Relaxed structures from a DFT study of atomic Cl adsorbed on bare rutile TiO2(110)

They can include metastable forms and reference structures, such as a clean host or a free molecule. Learned potentials proposed many of the starting structures, and made any amorphous part.

A slab (ClH12O78Ti36, net moment 1 μB), relaxed in r2SCAN+rVV10 with the first 54 atoms held:
127
Lattice="10.9719 0 0 3.3121 10.4601 0 0 0 27" pbc="T T F"
H 0.693 0.504 5
H 3.074 2.247 5
H 5.455 3.991 5
H 7.835 5.734 5
H 10.216 7.477 5
H 12.597 9.221 5
H 6.201 1.511 5.433
O 2.484 1.582 5.391
O 4.865 3.325 5.391
H 8.581 3.255 5.433
H 10.962 4.998 5.433
O 7.245 5.068 5.391
H 2.371 6.741 5.433
O 9.626 6.812 5.391
H 4.751 8.485 5.433
O 12.007 8.555 5.391
H 7.132 10.228 5.433
O 3.415 10.299 5.391
O 6.676 0.872 6.001
O 9.057 2.615 6.001
O 11.438 4.358 6.001
O 2.846 6.102 6.001
O 5.227 7.845 6.001
O 7.608 9.588 6.001
Ti 0 0 7.27
Ti 5.486 0 7.27
O 9.032 0.152 7.27
O 4.321 1.591 7.27
Ti 2.381 1.743 7.27
Ti 7.867 1.743 7.27
O 11.413 1.895 7.27
O 6.701 3.335 7.27
Ti 4.761 3.487 7.27
Ti 10.247 3.487 7.27
O 2.821 3.639 7.27
O 9.082 5.078 7.27
Ti 1.656 5.23 7.27
Ti 7.142 5.23 7.27
O 5.202 5.382 7.27
O 11.463 6.821 7.27
Ti 4.037 6.973 7.27
Ti 9.523 6.973 7.27
O 7.583 7.125 7.27
O 2.871 8.565 7.27
Ti 6.417 8.717 7.27
Ti 11.903 8.717 7.27
O 9.963 8.869 7.27
O 5.252 10.308 7.27
O 6.676 0.872 8.538
O 9.057 2.615 8.538
O 11.438 4.358 8.538
O 2.846 6.102 8.538
O 5.227 7.845 8.538
O 7.608 9.588 8.538
O 2.385 1.728 9.311
O 4.779 3.481 9.302
O 7.159 5.223 9.306
O 9.539 6.964 9.301
O 11.932 8.717 9.311
O 3.329 10.453 9.32
Ti 3.597 2.573 10.446
Ti 10.758 7.824 10.442
Ti 1.211 0.824 10.506
O 4.732 1.031 10.546
Ti 5.981 4.331 10.463
Ti 8.374 6.067 10.465
Ti 13.144 9.578 10.508
O 8.639 0.695 10.571
O 11.022 2.439 10.566
O 7.118 2.779 10.552
O 2.433 4.187 10.558
O 9.501 4.523 10.553
O 4.81 5.922 10.554
O 11.881 6.26 10.553
O 7.192 7.667 10.553
O 3.29 8.004 10.559
O 9.579 9.412 10.553
O 5.672 9.748 10.567
Ti 6.697 0.854 10.681
Ti 9.083 2.593 10.685
Ti 11.472 4.328 10.687
Ti 2.867 6.083 10.68
Ti 5.253 7.818 10.683
Ti 7.639 9.554 10.68
O 2.404 1.75 11.843
O 4.777 3.478 11.84
O 7.157 5.223 11.844
O 9.54 6.963 11.84
O 11.917 8.683 11.845
O 3.329 10.442 11.877
O 6.657 0.882 12.518
O 9.067 2.636 12.523
O 11.448 4.356 12.532
O 2.862 6.111 12.535
O 5.238 7.824 12.526
O 7.632 9.578 12.522
Ti 2.419 1.743 13.632
Ti 4.776 3.481 13.629
Ti 7.159 5.229 13.635
Ti 9.54 6.958 13.63
Ti 11.862 8.748 13.629
Ti 10.988 0.076 13.749
O 9.028 0.117 13.813
O 2.872 3.603 13.95
O 9.989 8.824 13.948
O 5.255 10.354 13.903
Ti 5.489 0.002 14.009
O 4.309 1.631 13.969
Ti 7.87 1.748 13.998
O 11.473 1.876 13.961
O 6.688 3.373 13.961
Ti 10.249 3.506 14.015
O 9.062 5.111 13.973
Ti 1.663 5.24 14.019
O 5.251 5.328 13.967
Ti 4.078 6.924 14.015
O 11.436 6.86 13.965
O 7.627 7.078 13.951
O 2.849 8.571 13.958
Ti 6.428 8.714 14
O 6.699 0.856 15.065
O 9.083 2.584 15.064
O 11.449 4.359 15.079
O 2.866 6.089 15.082
O 5.253 7.83 15.063
O 7.612 9.589 15.068
Cl 14.013 9.749 16.084
